Relaxed crystal structures

BaVO2(AsO4) (P21/c), relaxed in r2SCAN:
{"group": "P2_1/c", "cell": {"a": 5.743, "b": 10.223, "c": 8.913, "beta": 90.78}, "sites": [["Ba", "4e", 0.1443, 0.1947, 0.0869], ["V", "4e", 0.3465, 0.5908, 0.0862], ["As", "4e", 0.3461, 0.6148, 0.7198], ["O", "4e", 0.1037, 0.6381, 0.1602], ["O", "4e", 0.1063, 0.5786, 0.6229], ["O", "4e", 0.2857, 0.6761, 0.8941], ["O", "4e", 0.3092, 0.0621, 0.5225], ["O", "4e", 0.4759, 0.2273, 0.8586], ["O", "4e", 0.4876, 0.0326, 0.2345]]}

BaTa2O6 (Pbam), relaxed in r2SCAN:
{"group": "Pbam", "cell": {"a": 6.097, "b": 10.448, "c": 3.916}, "sites": [["Ba", "2a", 0, 0, 0], ["Ta", "4h", 0.0514, 0.3502, 0.5], ["O", "4g", 0.0861, 0.3473, 0], ["O", "4h", 0.1186, 0.8026, 0.5], ["O", "4h", 0.196, 0.5359, 0.5]]}

BaPa2O6 (P-31m), relaxed in r2SCAN:
{"group": "P-31m", "cell": {"a": 6.048, "c": 5.288}, "sites": [["Ba", "1a", 0, 0, 0], ["Pa", "2d", "1/3", "2/3", 0.5], ["O", "6k", 0.3766, 0, 0.2954]]}

BaPa2O6 (C2/m), relaxed in r2SCAN:
{"group": "C2/m", "cell": {"a": 6.756, "b": 11.734, "c": 7.03, "beta": 108.78}, "sites": [["Ba", "4g", 0, 0.3328, 0], ["Pa", "2a", 0, 0, 0], ["Pa", "2d", 0, 0.5, 0.5], ["Pa", "4h", 0, 0.1647, 0.5], ["O", "4i", 0.1527, 0, 0.4413], ["O", "4i", 0.3408, 0, 0.1655], ["O", "8j", 0.087, 0.141, 0.8347], ["O", "8j", 0.131, 0.3298, 0.4026]]}

BaPa2O6 (Pnma), relaxed in r2SCAN:
{"group": "Pnma", "cell": {"a": 12.286, "b": 8.32, "c": 6.11}, "sites": [["Ba", "4c", 0.0384, 0.25, 0.5382], ["Pa", "8d", 0.1422, 0.9979, 0.0468], ["O", "8d", 0.9819, 0.0321, 0.2114], ["O", "8d", 0.2101, 0.0545, 0.3668], ["O", "4c", 0.1439, 0.25, 0.9498], ["O", "4c", 0.1251, 0.75, 0.1442]]}

BaPaTaO6 (P312), relaxed in r2SCAN:
{"group": "P312", "cell": {"a": 5.674, "c": 5.547}, "sites": [["Ba", "1a", 0, 0, 0], ["Pa", "1d", "1/3", "2/3", 0.5], ["Ta", "1f", "2/3", "1/3", 0.5], ["O", "6l", 0.3942, 0.023, 0.301]]}

Ba3PaTa5O18 (P321), relaxed in r2SCAN:
{"group": "P321", "cell": {"a": 9.446, "c": 5.647}, "sites": [["Ba", "3e", 0.6541, 0, 0], ["Pa", "1b", 0, 0, 0.5], ["Ta", "2d", "1/3", "2/3", 0.5168], ["Ta", "3f", 0.3451, 0, 0.5], ["O", "6g", 0.2243, 0.0789, 0.6972], ["O", "6g", 0.5492, 0.1342, 0.6829], ["O", "6g", 0.4695, 0.1936, 0.2884]]}

BaPaTaO6 (Pna21), relaxed in r2SCAN:
{"group": "Pna2_1", "cell": {"a": 11.559, "b": 6.039, "c": 8.052}, "sites": [["Ba", "4a", 0.0347, 0.5357, 0.25], ["Pa", "4a", 0.1456, 0.0419, -0.003], ["Ta", "4a", 0.859, 0.9572, 0], ["O", "4a", 0.9733, 0.2051, 0.0298], ["O", "4a", 0.0178, 0.7888, 0.9694], ["O", "4a", 0.2188, 0.3781, 0.0423], ["O", "4a", 0.7954, 0.6626, 0.95], ["O", "4a", 0.1448, 0.9658, 0.2598], ["O", "4a", 0.1305, 0.1256, 0.7388]]}

BaTa2O6 (P63/mcm), relaxed in r2SCAN:
{"group": "P6_3/mcm", "cell": {"a": 5.346, "c": 11.37}, "sites": [["Ba", "2a", 0, 0, 0.25], ["Ta", "4d", "1/3", "2/3", 0], ["O", "12k", 0.394, 0, 0.0982]]}

BaTa2O6 (P4/m), relaxed in r2SCAN:
{"group": "P4/m", "cell": {"a": 12.604, "c": 3.946}, "sites": [["Ba", "1a", 0, 0, 0], ["Ba", "4j", 0.1793, 0.6655, 0], ["Ta", "2f", 0, 0.5, 0.5], ["Ta", "4k", 0.078, 0.2154, 0.5], ["Ta", "4k", 0.4301, 0.7059, 0.5], ["O", "2e", 0, 0.5, 0], ["O", "4j", 0.0753, 0.2081, 0], ["O", "4j", 0.4195, 0.709, 0], ["O", "4k", 0.2835, 0.7842, 0.5], ["O", "4k", 0.3434, 0.0102, 0.5], ["O", "4k", 0.1554, 0.5025, 0.5], ["O", "4k", 0.1398, 0.0704, 0.5], ["O", "4k", 0.3505, 0.572, 0.5]]}

BaTa2O6 (P63/mcm), relaxed in r2SCANh:
{"group": "P6_3/mcm", "cell": {"a": 5.337, "c": 11.36}, "sites": [["Ba", "2a", 0, 0, 0.25], ["Ta", "4d", "1/3", "2/3", 0], ["O", "12k", 0.3942, 0, 0.098]]}

BaTa2O6 (Pmma), relaxed in r2SCAN:
{"group": "Pmma", "cell": {"a": 10.467, "b": 3.922, "c": 6.194}, "sites": [["Ba", "2e", 0.25, 0, 0.6849], ["Ta", "4j", 0.0759, 0.5, 0.2151], ["O", "4i", 0.0815, 0, 0.2205], ["O", "4j", 0.1083, 0.5, 0.8975], ["O", "2d", 0, 0.5, 0.5], ["O", "2f", 0.25, 0.5, 0.3376]]}

BaTa2O6 (Cmcm), relaxed in r2SCAN:
{"group": "Cmcm", "cell": {"a": 7.682, "b": 12.363, "c": 10.365}, "sites": [["Ba", "4c", 0, 0.0725, 0.25], ["Ba", "4c", 0, 0.6321, 0.25], ["Ta", "16h", 0.2512, 0.1408, 0.5739], ["O", "8e", 0.1951, 0, 0], ["O", "8f", 0, 0.1581, 0.6133], ["O", "8f", 0, 0.379, 0.0367], ["O", "8g", 0.2148, 0.4166, 0.25], ["O", "16h", 0.2187, 0.2019, 0.1077]]}
